Relaxed structures from a DFT study of gaseous W(OMe)2; name: dimethoxotungsten

They can include metastable forms and fragments. An ion may have rearranged or come apart. Learned potentials proposed many of the starting structures.

The neutral form of W(OMe)2 (2 C, 6 H, 2 O and 1 W atoms, triplet), relaxed in ωB97X-D3(BJ):
11
pbc="F F F"
W 0.006 0.001 0
C -0.227 0.34 -3.198
O -0.125 0.191 -1.809
H -1.194 -0.042 -3.536
H -0.143 1.398 -3.459
H 0.575 -0.219 -3.685
C 0.226 -0.34 3.198
O 0.131 -0.193 1.808
H -0.05 -1.36 3.477
H 1.251 -0.141 3.518
H -0.451 0.365 3.687

The cation of W(OMe)2 (2 C, 6 H, 2 O and 1 W atoms, charge +1, quartet), relaxed in ωB97X-D3(BJ):
11
pbc="F F F"
W 0.014 0.021 -0.028
C 2.765 -1.668 0.123
O 1.552 -0.914 0.048
H 3.168 -1.565 1.13
H 2.532 -2.71 -0.093
H 3.461 -1.268 -0.613
C -2.769 1.662 -0.115
O -1.534 0.941 -0.083
H -3.573 0.972 0.135
H -2.711 2.468 0.616
H -2.903 2.062 -1.119

The anion of W(OMe)2 (2 C, 6 H, 2 O and 1 W atoms, charge -1, quartet), relaxed in ωB97X-D3(BJ):
11
pbc="F F F"
W -0.317 -0.676 -0.237
C 0.651 0.789 -2.754
O 0.062 -0.306 -2.127
H 1.567 0.484 -3.287
H -0.035 1.222 -3.501
H 0.927 1.59 -2.053
C -0.563 -0.597 2.821
O -0.749 -1.231 1.595
H -0.109 0.4 2.726
H -1.526 -0.476 3.344
H 0.092 -1.199 3.473
